Relaxed surfaces of Co5Ni10O16 (R-3m)

Miller indices refer to the conventional cell with roughly a = 5.9 Å, c = 29.0 Å. A slab's termination, or an adsorbate's site, needn't be the most stable one. Unless it was free, the lattice is the bulk crystal's, which may come from another functional.

A (10-14) slab with OH added as an adsorbate (10 Co, 1 H, 20 Ni and 33 O atoms, net moment 3 μB), relaxed in r2SCAN+U with the first 16 atoms held:
64
Lattice="5.9015 0 0 0.0065 11.8029 0 0 0 20.5164" pbc="T T F"
O 0.009 5.857 5.726
Ni 1.471 1.475 6.016
Ni 4.432 1.476 6.017
O 0.003 2.921 5.993
Ni 1.441 4.445 6.04
Ni 4.471 4.446 6.04
O 2.959 5.885 5.981
Co 1.421 7.285 6.035
Co 4.497 7.277 6.047
O 0.005 8.851 5.99
Ni 1.481 10.318 6.027
Ni 4.432 10.315 6.026
O 2.957 11.792 5.99
O 5.907 11.785 6.035
O 2.952 2.921 6.093
O 2.953 8.881 6.174
O 4.284 4.238 8.046
Ni 0 0.01 8.069
Ni 2.952 0.005 8.075
O 1.513 1.476 8.079
O 4.396 1.477 8.077
Co 2.952 2.912 8.051
Ni 0.005 2.992 8.072
O 1.623 4.241 8.052
Co 2.954 5.891 8.071
O 1.634 7.566 8.094
O 4.279 7.563 8.091
Ni 0.006 8.808 8.068
Co 2.957 8.889 8.085
O 1.517 10.318 8.082
O 4.394 10.316 8.085
O 2.96 2.927 9.948
Ni 1.457 7.369 10.133
Ni 4.437 7.374 10.131
O 2.949 8.875 10.091
O 5.901 8.87 10.14
Ni 1.504 1.52 10.211
Ni 4.407 1.518 10.204
O 0.008 2.945 10.157
Co 1.477 4.425 10.187
Co 4.432 4.438 10.17
O 2.948 5.921 10.169
Ni 1.486 10.327 10.164
Ni 4.422 10.328 10.166
O 0.009 11.783 10.235
O 2.952 0.008 10.269
O 5.892 5.963 10.304
Co 5.906 11.747 12.125
O 1.308 1.26 12.197
O 4.612 1.278 12.184
Ni 2.95 5.857 12.241
Co 5.902 5.975 12.189
O 1.459 7.395 12.23
O 4.436 7.399 12.22
Ni 2.946 8.872 12.193
Ni 5.899 8.855 12.211
O 1.433 10.333 12.181
O 4.468 10.354 12.189
Ni 2.948 0.081 12.303
Co 5.862 2.988 12.301
O 4.601 4.65 12.275
O 1.297 4.651 12.26
O 2.941 0.084 14.108
H 2.523 0.917 14.366

A (10-14) slab with OH added as an adsorbate (10 Co, 1 H, 20 Ni and 33 O atoms, net moment 3 μB), relaxed in r2SCAN+U with the first 16 atoms held:
64
Lattice="5.9015 0 0 0.0065 11.8029 0 0 0 20.5164" pbc="T T F"
O 0.009 5.857 5.726
Ni 1.471 1.475 6.016
Ni 4.432 1.476 6.017
O 0.003 2.921 5.993
Ni 1.441 4.445 6.04
Ni 4.471 4.446 6.04
O 2.959 5.885 5.981
Co 1.421 7.285 6.035
Co 4.497 7.277 6.047
O 0.005 8.851 5.99
Ni 1.481 10.318 6.027
Ni 4.432 10.315 6.026
O 2.957 11.792 5.99
O 5.907 11.785 6.035
O 2.952 2.921 6.093
O 2.953 8.881 6.174
O 4.286 4.239 8.049
Ni 0.004 0.011 8.072
Ni 2.952 0.005 8.07
O 1.52 1.483 8.079
O 4.388 1.485 8.075
Co 2.95 2.912 8.053
Ni 0.006 2.99 8.072
O 1.621 4.243 8.054
Co 2.954 5.89 8.07
O 1.633 7.565 8.097
O 4.282 7.561 8.093
Ni 0.006 8.807 8.066
Co 2.958 8.888 8.084
O 1.526 10.31 8.079
O 4.385 10.308 8.084
O 2.957 2.922 9.954
Ni 1.458 7.369 10.132
Ni 4.437 7.374 10.13
O 2.95 8.878 10.102
O 5.901 8.872 10.143
Ni 1.495 1.511 10.221
Ni 4.41 1.513 10.194
O 0.009 2.942 10.164
Co 1.476 4.424 10.186
Co 4.43 4.436 10.17
O 2.948 5.92 10.171
Ni 1.482 10.332 10.154
Ni 4.425 10.333 10.165
O 5.905 11.788 10.154
O 2.949 0.01 10.281
O 5.891 5.963 10.306
O 1.299 1.263 12.233
O 4.61 1.276 12.186
Ni 2.949 5.857 12.241
Co 5.901 5.976 12.19
O 1.462 7.396 12.232
O 4.437 7.402 12.223
Ni 5.905 8.848 12.208
Ni 2.951 8.869 12.195
O 1.436 10.341 12.181
O 4.484 10.357 12.201
Co 0.009 11.741 12.154
Ni 2.959 0.082 12.306
Co 5.86 3 12.303
O 1.296 4.653 12.261
O 4.599 4.654 12.278
O 2.978 0.078 14.111
H 2.541 0.9 14.373

A (10-14) slab with OH added as an adsorbate (10 Co, 1 H, 20 Ni and 33 O atoms, net moment 3 μB), relaxed in r2SCAN+U with the first 16 atoms held:
64
Lattice="5.9015 0 0 0.0065 11.8029 0 0 0 20.5164" pbc="T T F"
O 0.009 5.857 5.726
Ni 1.471 1.475 6.016
Ni 4.432 1.476 6.017
O 0.003 2.921 5.993
Ni 1.441 4.445 6.04
Ni 4.471 4.446 6.04
O 2.959 5.885 5.981
Co 1.421 7.285 6.035
Co 4.497 7.277 6.047
O 0.005 8.851 5.99
Ni 1.481 10.318 6.027
Ni 4.432 10.315 6.026
O 2.957 11.792 5.99
O 5.907 11.785 6.035
O 2.952 2.921 6.093
O 2.953 8.881 6.174
O 4.287 4.239 8.049
Ni 0.005 0.011 8.071
Ni 2.953 0.005 8.069
O 1.522 1.482 8.079
O 4.389 1.484 8.075
Co 2.951 2.911 8.053
Ni 0.007 2.99 8.072
O 1.621 4.243 8.054
Co 2.953 5.89 8.07
O 1.633 7.565 8.096
O 4.281 7.56 8.092
Ni 0.005 8.807 8.065
Co 2.958 8.888 8.084
O 1.526 10.312 8.078
O 4.385 10.308 8.084
O 2.959 2.921 9.954
Ni 1.455 7.368 10.131
Ni 4.434 7.374 10.129
O 2.949 8.878 10.101
O 5.898 8.87 10.14
Ni 1.498 1.51 10.22
Ni 4.414 1.513 10.197
O 0.012 2.942 10.164
Co 1.476 4.422 10.187
Co 4.43 4.437 10.168
O 2.945 5.92 10.172
Ni 1.482 10.33 10.153
Ni 4.425 10.333 10.164
O 5.906 11.787 10.153
O 2.952 0.01 10.284
O 5.888 5.963 10.305
O 1.319 1.247 12.233
O 4.628 1.283 12.189
Ni 2.944 5.858 12.241
Co 5.897 5.977 12.189
O 1.458 7.393 12.231
O 4.434 7.404 12.222
Ni 5.9 8.847 12.207
Ni 2.947 8.869 12.195
O 1.425 10.328 12.18
O 4.478 10.368 12.201
Co 0.016 11.738 12.151
Ni 2.964 0.081 12.305
Co 5.85 3.005 12.3
O 1.29 4.652 12.261
O 4.593 4.655 12.277
O 2.974 0.059 14.107
H 2.475 0.839 14.384

A (10-14) slab with O added as an adsorbate (10 Co, 20 Ni and 33 O atoms, net moment 2 μB), relaxed in r2SCAN+U with the first 16 atoms held:
63
Lattice="5.9015 0 0 0.0065 11.8029 0 0 0 20.5164" pbc="T T F"
O 0.009 5.857 5.726
Ni 1.471 1.475 6.016
Ni 4.432 1.476 6.017
O 0.003 2.921 5.993
Ni 1.441 4.445 6.04
Ni 4.471 4.446 6.04
O 2.959 5.885 5.981
Co 1.421 7.285 6.035
Co 4.497 7.277 6.047
O 0.005 8.851 5.99
Ni 1.481 10.318 6.027
Ni 4.432 10.315 6.026
O 2.957 11.792 5.99
O 5.907 11.785 6.035
O 2.952 2.921 6.093
O 2.953 8.881 6.174
O 4.287 4.24 8.048
Ni 2.952 0.006 8.067
Ni 5.901 0.008 8.072
O 1.52 1.482 8.077
O 4.388 1.483 8.077
Co 2.951 2.913 8.052
Ni 0.004 2.99 8.072
O 1.62 4.244 8.054
Co 2.956 5.89 8.071
O 1.636 7.564 8.097
O 4.284 7.561 8.094
Ni 0.008 8.806 8.065
Co 2.959 8.888 8.085
O 1.525 10.312 8.081
O 4.384 10.308 8.083
O 2.959 2.924 9.952
Ni 1.464 7.368 10.134
Ni 4.44 7.374 10.131
O 0.006 8.873 10.144
O 2.951 8.881 10.103
Ni 1.496 1.515 10.205
Ni 4.407 1.514 10.205
O 0.004 2.943 10.165
Co 1.478 4.423 10.186
Co 4.435 4.436 10.171
O 2.953 5.921 10.173
Ni 1.483 10.335 10.155
Ni 4.427 10.333 10.156
O 5.905 11.792 10.158
O 2.949 0.009 10.29
O 5.896 5.966 10.305
O 4.592 1.25 12.209
O 1.286 1.258 12.2
Ni 2.959 5.849 12.243
Co 0.008 5.971 12.19
O 1.467 7.401 12.234
O 4.443 7.397 12.222
Ni 0.005 8.841 12.207
Ni 2.958 8.865 12.204
O 4.483 10.342 12.189
O 1.442 10.357 12.193
Co 5.903 11.737 12.154
Ni 2.944 0.07 12.308
Co 5.882 2.989 12.313
O 4.613 4.645 12.275
O 1.306 4.652 12.255
O 2.94 0.056 14.025

A (10-14) slab with O added as an adsorbate (10 Co, 20 Ni and 33 O atoms), relaxed in r2SCAN+U with the first 16 atoms held:
63
Lattice="5.9015 0 0 0.0065 11.8029 0 0 0 20.5164" pbc="T T F"
O 0.009 5.857 5.726
Ni 1.471 1.475 6.016
Ni 4.432 1.476 6.017
O 0.003 2.921 5.993
Ni 1.441 4.445 6.04
Ni 4.471 4.446 6.04
O 2.959 5.885 5.981
Co 1.421 7.285 6.035
Co 4.497 7.277 6.047
O 0.005 8.851 5.99
Ni 1.481 10.318 6.027
Ni 4.432 10.315 6.026
O 2.957 11.792 5.99
O 5.907 11.785 6.035
O 2.952 2.921 6.093
O 2.953 8.881 6.174
Ni 0.003 0.013 8.069
Ni 2.953 0.007 8.083
O 1.515 1.486 8.076
O 4.394 1.488 8.075
Co 2.951 2.911 8.051
Ni 0.005 2.987 8.072
O 1.62 4.244 8.054
O 4.286 4.24 8.05
Co 2.955 5.889 8.069
O 1.635 7.564 8.098
O 4.283 7.56 8.094
Ni 0.007 8.81 8.065
Co 2.959 8.889 8.083
O 1.52 10.305 8.079
O 4.39 10.302 8.084
O 2.956 2.922 9.953
Ni 1.46 7.368 10.129
Ni 4.441 7.372 10.126
O 2.95 8.878 10.104
O 2.947 0.002 10.221
Ni 1.506 1.499 10.216
Ni 4.394 1.503 10.203
O 0.008 2.937 10.167
Co 1.477 4.419 10.18
Co 4.434 4.431 10.166
O 2.951 5.921 10.175
O 5.903 8.877 10.152
Ni 1.488 10.34 10.153
Ni 4.418 10.338 10.163
O 5.898 11.786 10.159
O 5.896 5.964 10.303
Co 0.008 11.759 12.139
O 1.287 1.284 12.223
O 4.609 1.29 12.207
Ni 2.957 5.844 12.237
Co 0.006 5.973 12.185
O 1.462 7.401 12.233
O 4.447 7.404 12.222
Ni 0.008 8.851 12.204
Ni 2.957 8.852 12.177
O 1.44 10.345 12.196
O 4.487 10.351 12.213
Co 5.884 2.989 12.291
O 4.61 4.647 12.272
O 1.302 4.652 12.256
Ni 2.954 0.082 12.457
O 2.961 11.776 14.177

A (10-14) slab with O added as an adsorbate (10 Co, 20 Ni and 33 O atoms, net moment 4 μB), relaxed in r2SCAN+U with the first 16 atoms held:
63
Lattice="5.9015 0 0 0.0065 11.8029 0 0 0 20.5164" pbc="T T F"
O 0.009 5.857 5.726
Ni 1.471 1.475 6.016
Ni 4.432 1.476 6.017
O 0.003 2.921 5.993
Ni 1.441 4.445 6.04
Ni 4.471 4.446 6.04
O 2.959 5.885 5.981
Co 1.421 7.285 6.035
Co 4.497 7.277 6.047
O 0.005 8.851 5.99
Ni 1.481 10.318 6.027
Ni 4.432 10.315 6.026
O 2.957 11.792 5.99
O 5.907 11.785 6.035
O 2.952 2.921 6.093
O 2.953 8.881 6.174
O 4.287 4.239 8.049
Ni 0.003 0.009 8.07
Ni 2.952 0.005 8.072
O 1.52 1.481 8.076
O 4.389 1.484 8.075
Co 2.951 2.911 8.051
Ni 0.005 2.989 8.071
O 1.621 4.243 8.053
Co 2.956 5.89 8.071
O 1.636 7.564 8.097
O 4.283 7.561 8.093
Ni 0.007 8.806 8.066
Co 2.96 8.888 8.085
O 1.526 10.31 8.08
O 4.385 10.307 8.084
O 2.956 2.921 9.951
Ni 1.463 7.368 10.135
Ni 4.44 7.373 10.131
O 2.952 8.877 10.105
O 5.904 8.871 10.142
Ni 1.489 1.511 10.211
Ni 4.408 1.515 10.198
O 0.007 2.938 10.165
Co 1.479 4.423 10.183
Co 4.435 4.435 10.171
O 2.955 5.92 10.174
Ni 1.483 10.329 10.156
Ni 4.424 10.33 10.167
O 5.899 11.782 10.151
O 2.949 0.012 10.276
O 5.897 5.965 10.304
Co 0.009 11.738 12.143
O 1.285 1.264 12.212
O 4.606 1.267 12.197
Ni 2.955 5.85 12.244
Co 0.006 5.975 12.188
O 1.468 7.396 12.233
O 4.445 7.401 12.223
Ni 0.01 8.847 12.208
Ni 2.958 8.868 12.197
O 1.443 10.346 12.191
O 4.495 10.354 12.206
Ni 2.954 0.11 12.301
Co 5.88 3 12.314
O 1.299 4.648 12.252
O 4.61 4.647 12.274
O 2.943 0.219 14.055

A (10-14) slab with O added as an adsorbate (10 Co, 20 Ni and 33 O atoms, net moment 2 μB), relaxed in r2SCAN+U with the first 16 atoms held:
63
Lattice="5.9015 0 0 0.0065 11.8029 0 0 0 20.5164" pbc="T T F"
O 0.009 5.857 5.726
Ni 1.471 1.475 6.016
Ni 4.432 1.476 6.017
O 0.003 2.921 5.993
Ni 1.441 4.445 6.04
Ni 4.471 4.446 6.04
O 2.959 5.885 5.981
Co 1.421 7.285 6.035
Co 4.497 7.277 6.047
O 0.005 8.851 5.99
Ni 1.481 10.318 6.027
Ni 4.432 10.315 6.026
O 2.957 11.792 5.99
O 5.907 11.785 6.035
O 2.952 2.921 6.093
O 2.953 8.881 6.174
Ni -0.001 0.01 8.058
Ni 2.952 0.003 8.069
O 1.532 1.493 8.073
O 4.377 1.494 8.073
Co 2.952 2.91 8.054
Ni 0.004 2.988 8.072
O 1.619 4.243 8.058
O 4.288 4.241 8.052
Co 2.954 5.889 8.069
O 1.628 7.56 8.1
O 4.282 7.56 8.098
Ni 0.005 8.809 8.067
Co 2.955 8.886 8.089
O 1.536 10.299 8.081
O 4.375 10.298 8.081
O 2.96 2.911 9.961
Ni 1.462 7.37 10.132
Ni 4.438 7.375 10.129
O 2.952 8.892 10.123
O 5.907 11.8 10.062
Ni 1.483 1.495 10.199
Ni 4.424 1.493 10.197
O 0.005 2.935 10.177
Co 1.48 4.417 10.182
Co 4.431 4.43 10.168
O 2.951 5.92 10.176
O 5.905 8.874 10.151
Ni 1.472 10.348 10.165
Ni 4.438 10.347 10.165
O 2.951 0.008 10.295
O 5.894 5.964 10.307
O 1.3 1.247 12.217
O 4.593 1.247 12.22
Ni 2.955 5.847 12.242
Co 0.005 5.97 12.188
O 1.469 7.395 12.236
O 4.437 7.396 12.226
Ni 5.904 8.828 12.209
Ni 2.952 8.857 12.201
O 1.423 10.346 12.222
O 4.491 10.344 12.222
Ni 2.947 0.104 12.313
Co 5.876 3.007 12.309
O 1.302 4.649 12.256
O 4.609 4.646 12.28
Co 5.907 11.718 12.26
O 2.946 0.196 14.073

A (10-14) slab (10 Co, 20 Ni and 32 O atoms), relaxed in r2SCAN+U with the first 16 atoms held:
62
Lattice="5.9015 0 0 0.0065 11.8029 0 0 0 20.5164" pbc="T T F"
O 0.009 5.857 5.726
Ni 1.471 1.475 6.016
Ni 4.432 1.476 6.017
O 0.003 2.921 5.993
Ni 1.441 4.445 6.04
Ni 4.471 4.446 6.04
O 2.959 5.885 5.981
Co 1.421 7.285 6.035
Co 4.497 7.277 6.047
O 0.005 8.851 5.99
Ni 1.481 10.318 6.027
Ni 4.432 10.315 6.026
O 2.957 11.792 5.99
O 5.907 11.785 6.035
O 2.952 2.921 6.093
O 2.953 8.881 6.174
Ni 2.952 0.006 8.07
Ni 5.901 0.011 8.061
O 1.525 1.497 8.072
O 4.385 1.499 8.072
Co 2.952 2.91 8.054
Ni 0.005 2.988 8.071
O 1.62 4.244 8.06
O 4.287 4.242 8.054
Co 2.954 5.889 8.068
O 1.628 7.56 8.102
O 4.282 7.56 8.1
Ni 0.005 8.81 8.066
Co 2.955 8.887 8.087
O 1.529 10.293 8.08
O 4.382 10.291 8.079
O 2.96 2.91 9.964
Ni 1.461 7.371 10.131
Ni 4.439 7.376 10.129
O 2.952 8.893 10.125
O 5.907 11.797 10.08
O 2.951 0.003 10.184
Ni 1.487 1.495 10.205
Ni 4.42 1.495 10.204
O 0.006 2.937 10.177
Co 1.481 4.417 10.184
Co 4.433 4.43 10.168
O 2.952 5.923 10.177
O 5.905 8.881 10.162
Ni 1.473 10.349 10.163
Ni 4.437 10.348 10.164
O 5.894 5.966 10.308
Ni 2.947 0.07 12.241
Ni 2.958 5.847 12.238
Co 0.007 5.971 12.188
O 1.466 7.401 12.242
O 4.441 7.401 12.232
Ni 2.952 8.845 12.188
Ni 5.904 8.842 12.209
O 1.303 1.269 12.265
O 4.59 1.269 12.273
Co 5.88 2.992 12.298
O 4.61 4.65 12.284
O 1.307 4.655 12.259
O 1.439 10.357 12.252
O 4.469 10.358 12.252
Co 5.905 11.751 12.263

A (10-14) slab with O2H added as an adsorbate (10 Co, 1 H, 20 Ni and 34 O atoms, net moment 3 μB), relaxed in r2SCAN+U with the first 16 atoms held:
65
Lattice="5.9015 0 0 0.0065 11.8029 0 0 0 20.5164" pbc="T T F"
O 0.009 5.857 5.726
Ni 1.471 1.475 6.016
Ni 4.432 1.476 6.017
O 0.003 2.921 5.993
Ni 1.441 4.445 6.04
Ni 4.471 4.446 6.04
O 2.959 5.885 5.981
Co 1.421 7.285 6.035
Co 4.497 7.277 6.047
O 0.005 8.851 5.99
Ni 1.481 10.318 6.027
Ni 4.432 10.315 6.026
O 2.957 11.792 5.99
O 5.907 11.785 6.035
O 2.952 2.921 6.093
O 2.953 8.881 6.174
Ni 2.953 0.006 8.077
Ni 5.901 0.012 8.072
O 1.513 1.486 8.076
O 4.394 1.489 8.081
Co 2.951 2.909 8.053
Ni 0.004 2.986 8.071
O 1.621 4.242 8.054
O 4.285 4.239 8.051
Co 2.956 5.89 8.066
O 1.632 7.562 8.095
O 4.281 7.562 8.093
Ni 0.005 8.809 8.064
Co 2.956 8.887 8.085
O 1.517 10.305 8.08
O 4.392 10.302 8.081
O 2.955 2.919 9.957
Ni 1.465 7.37 10.128
Ni 4.446 7.373 10.124
O 2.953 8.883 10.106
O 5.904 8.875 10.146
O 2.946 0.005 10.193
Ni 1.494 1.502 10.213
Ni 4.391 1.512 10.219
O 0.003 2.934 10.165
Co 1.483 4.426 10.172
Co 4.438 4.435 10.167
O 2.959 5.922 10.167
Ni 1.478 10.336 10.154
Ni 4.421 10.334 10.169
O 5.88 11.799 10.172
O 5.904 5.965 10.3
O 1.278 1.277 12.225
O 1.328 4.664 12.248
Ni 2.975 5.854 12.236
Co 0.02 5.978 12.184
O 1.476 7.398 12.231
O 4.45 7.392 12.219
Ni 0.007 8.845 12.209
Ni 2.963 8.846 12.183
O 1.424 10.335 12.204
O 4.49 10.344 12.227
Co 0.016 11.748 12.159
Ni 2.91 0.026 12.32
O 4.615 1.309 12.3
Co 0.039 3.02 12.285
O 4.628 4.651 12.274
H 4.253 1.381 13.675
O 2.979 0.205 14.353
O 3.837 1.169 14.642

A (10-14) slab with O2H added as an adsorbate (10 Co, 1 H, 20 Ni and 34 O atoms, net moment 1.2 μB), relaxed in r2SCAN+U with the first 16 atoms held:
65
Lattice="5.9015 0 0 0.0065 11.8029 0 0 0 20.5164" pbc="T T F"
O 0.009 5.857 5.726
Ni 1.471 1.475 6.016
Ni 4.432 1.476 6.017
O 0.003 2.921 5.993
Ni 1.441 4.445 6.04
Ni 4.471 4.446 6.04
O 2.959 5.885 5.981
Co 1.421 7.285 6.035
Co 4.497 7.277 6.047
O 0.005 8.851 5.99
Ni 1.481 10.318 6.027
Ni 4.432 10.315 6.026
O 2.957 11.792 5.99
O 5.907 11.785 6.035
O 2.952 2.921 6.093
O 2.953 8.881 6.174
O 4.285 4.242 8.05
Ni 0.003 0.012 8.071
Ni 2.952 0.007 8.081
O 1.516 1.489 8.075
O 4.392 1.491 8.074
Co 2.95 2.912 8.052
Ni 0.005 2.987 8.071
O 1.62 4.247 8.053
Co 2.956 5.89 8.068
O 1.635 7.562 8.096
O 4.283 7.558 8.094
Ni 0.007 8.81 8.066
Co 2.959 8.888 8.083
O 1.52 10.302 8.079
O 4.39 10.3 8.083
O 2.955 2.925 9.955
Ni 1.459 7.366 10.128
Ni 4.441 7.371 10.126
O 2.95 8.874 10.102
O 5.903 8.871 10.147
O 2.945 0.005 10.202
Ni 1.5 1.499 10.221
Ni 4.399 1.505 10.204
O 0.008 2.942 10.157
Co 1.477 4.417 10.184
Co 4.434 4.429 10.168
O 2.953 5.917 10.172
Ni 1.485 10.338 10.161
Ni 4.419 10.337 10.169
O 5.899 11.784 10.157
O 5.896 5.958 10.3
O 1.279 1.287 12.234
O 4.614 1.292 12.209
Ni 2.958 5.846 12.233
Co 0.006 5.97 12.184
O 1.463 7.393 12.235
O 4.445 7.394 12.224
Ni 0.006 8.851 12.203
Ni 2.956 8.859 12.174
O 1.438 10.333 12.211
O 4.481 10.341 12.221
Co 0.007 11.76 12.15
Co 5.881 2.976 12.29
O 4.61 4.645 12.275
O 1.305 4.652 12.259
Ni 2.961 0.083 12.378
O 2.891 0.155 14.321
O 4.123 11.79 14.894
H 3.94 0.145 15.836

A (10-14) slab with O2H added as an adsorbate (10 Co, 1 H, 20 Ni and 34 O atoms, net moment 1 μB), relaxed in r2SCAN+U with the first 16 atoms held:
65
Lattice="5.9015 0 0 0.0065 11.8029 0 0 0 20.5164" pbc="T T F"
O 0.009 5.857 5.726
Ni 1.471 1.475 6.016
Ni 4.432 1.476 6.017
O 0.003 2.921 5.993
Ni 1.441 4.445 6.04
Ni 4.471 4.446 6.04
O 2.959 5.885 5.981
Co 1.421 7.285 6.035
Co 4.497 7.277 6.047
O 0.005 8.851 5.99
Ni 1.481 10.318 6.027
Ni 4.432 10.315 6.026
O 2.957 11.792 5.99
O 5.907 11.785 6.035
O 2.952 2.921 6.093
O 2.953 8.881 6.174
O 4.286 4.24 8.049
Ni 0.002 0.015 8.071
Ni 2.953 0.006 8.078
O 1.516 1.488 8.079
O 4.396 1.489 8.075
Co 2.952 2.909 8.052
Ni 0.005 2.986 8.071
O 1.621 4.242 8.056
Co 2.952 5.89 8.066
O 1.634 7.565 8.096
O 4.281 7.561 8.093
Ni 0.007 8.81 8.065
Co 2.958 8.89 8.083
O 1.519 10.305 8.08
O 4.393 10.302 8.083
O 2.963 2.918 9.957
Ni 1.453 7.367 10.126
Ni 4.434 7.373 10.125
O 2.949 8.88 10.106
O 5.903 8.875 10.147
O 2.954 0.003 10.193
Ni 1.515 1.509 10.22
Ni 4.408 1.499 10.211
O 0.01 2.932 10.163
Co 1.473 4.42 10.182
Co 4.428 4.438 10.156
O 2.941 5.92 10.168
Ni 1.488 10.334 10.165
Ni 4.428 10.334 10.161
O 0.025 11.794 10.165
O 5.886 5.963 10.3
O 4.61 1.281 12.228
Ni 2.936 5.854 12.236
Co 5.89 5.976 12.183
O 1.456 7.389 12.23
O 4.431 7.398 12.22
Ni 2.945 8.847 12.179
Ni 5.902 8.843 12.208
O 1.426 10.339 12.22
O 4.492 10.343 12.215
Co 5.893 11.754 12.154
Ni 2.976 0.022 12.332
O 1.288 1.307 12.292
Co 5.816 3.015 12.275
O 1.282 4.651 12.257
O 4.58 4.659 12.267
H 1.666 1.421 13.67
O 2.919 0.219 14.338
O 2.077 1.197 14.632

A (10-14) slab with O2H added as an adsorbate (10 Co, 1 H, 20 Ni and 34 O atoms, net moment 3 μB), relaxed in r2SCAN+U with the first 16 atoms held:
65
Lattice="5.9015 0 0 0.0065 11.8029 0 0 0 20.5164" pbc="T T F"
O 0.009 5.857 5.726
Ni 1.471 1.475 6.016
Ni 4.432 1.476 6.017
O 0.003 2.921 5.993
Ni 1.441 4.445 6.04
Ni 4.471 4.446 6.04
O 2.959 5.885 5.981
Co 1.421 7.285 6.035
Co 4.497 7.277 6.047
O 0.005 8.851 5.99
Ni 1.481 10.318 6.027
Ni 4.432 10.315 6.026
O 2.957 11.792 5.99
O 5.907 11.785 6.035
O 2.952 2.921 6.093
O 2.953 8.881 6.174
Ni 0 0.012 8.072
Ni 2.952 0.006 8.077
O 1.513 1.487 8.075
O 4.394 1.489 8.08
Co 2.951 2.91 8.052
Ni 0.004 2.986 8.071
O 1.621 4.243 8.054
O 4.286 4.239 8.051
Co 2.958 5.89 8.067
O 1.637 7.564 8.096
O 4.284 7.561 8.092
Ni 0.007 8.809 8.064
Co 2.96 8.89 8.083
O 1.517 10.306 8.079
O 4.392 10.302 8.083
O 2.955 2.919 9.956
Ni 1.465 7.369 10.128
Ni 4.445 7.372 10.123
O 2.95 8.881 10.105
O 5.903 8.874 10.146
O 2.946 0.005 10.191
Ni 1.494 1.501 10.212
Ni 4.392 1.512 10.216
O 0.004 2.934 10.164
Co 1.482 4.427 10.17
Co 4.438 4.433 10.168
O 2.96 5.921 10.168
Ni 1.477 10.336 10.154
Ni 4.42 10.334 10.169
O 5.879 11.798 10.173
O 5.903 5.964 10.3
O 1.28 1.276 12.224
O 1.33 4.664 12.247
Ni 2.976 5.854 12.236
Co 0.021 5.977 12.184
O 1.476 7.397 12.231
O 4.45 7.391 12.219
Ni 0.007 8.844 12.207
Ni 2.963 8.846 12.182
O 1.421 10.337 12.203
O 4.488 10.343 12.227
Co 0.014 11.75 12.16
Ni 2.913 0.023 12.317
O 4.611 1.313 12.294
Co 0.045 3.02 12.285
O 4.63 4.648 12.276
H 4.177 1.474 13.645
O 2.963 0.252 14.348
O 3.727 1.301 14.604

A (10-14) slab (10 Co, 20 Ni and 32 O atoms, net moment 2 μB), relaxed in r2SCAN+U with the first 16 atoms held:
62
Lattice="5.9015 0 0 0.0065 11.8029 0 0 0 20.5164" pbc="T T F"
O 0.009 5.857 5.726
Ni 1.471 1.475 6.016
Ni 4.432 1.476 6.017
O 0.003 2.921 5.993
Ni 1.441 4.445 6.04
Ni 4.471 4.446 6.04
O 2.959 5.885 5.981
Co 1.421 7.285 6.035
Co 4.497 7.277 6.047
O 0.005 8.851 5.99
Ni 1.481 10.318 6.027
Ni 4.432 10.315 6.026
O 2.957 11.792 5.99
O 5.907 11.785 6.035
O 2.952 2.921 6.093
O 2.953 8.881 6.174
Ni 2.952 0.006 8.071
Ni 5.901 0.015 8.07
O 1.516 1.488 8.074
O 4.394 1.489 8.075
Co 2.952 2.911 8.052
Ni 0.005 2.989 8.071
O 1.621 4.244 8.056
O 4.286 4.24 8.05
Co 2.956 5.89 8.069
O 1.635 7.564 8.1
O 4.283 7.561 8.095
Ni 0.008 8.809 8.066
Co 2.959 8.89 8.084
O 1.519 10.303 8.08
O 4.392 10.301 8.083
O 2.96 2.918 9.955
Ni 1.46 7.367 10.131
Ni 4.441 7.371 10.128
O 2.95 8.881 10.107
O 2.952 0.003 10.178
Ni 1.5 1.508 10.212
Ni 4.409 1.508 10.212
O 0.007 2.936 10.167
Co 1.479 4.419 10.183
Co 4.435 4.432 10.171
O 2.952 5.921 10.174
O 5.905 8.878 10.156
Ni 1.485 10.333 10.163
Ni 4.425 10.332 10.165
O 5.907 11.779 10.154
O 5.896 5.964 10.302
Co 5.906 11.762 12.148
Ni 2.949 0.075 12.244
O 1.3 1.276 12.236
O 4.598 1.277 12.245
Ni 2.957 5.847 12.237
Co 0.007 5.969 12.185
O 1.463 7.397 12.237
O 4.444 7.397 12.225
Ni 5.904 8.849 12.212
Ni 2.954 8.853 12.181
O 1.444 10.354 12.235
O 4.466 10.355 12.237
Co 5.884 2.981 12.295
O 4.608 4.646 12.276
O 1.306 4.651 12.254
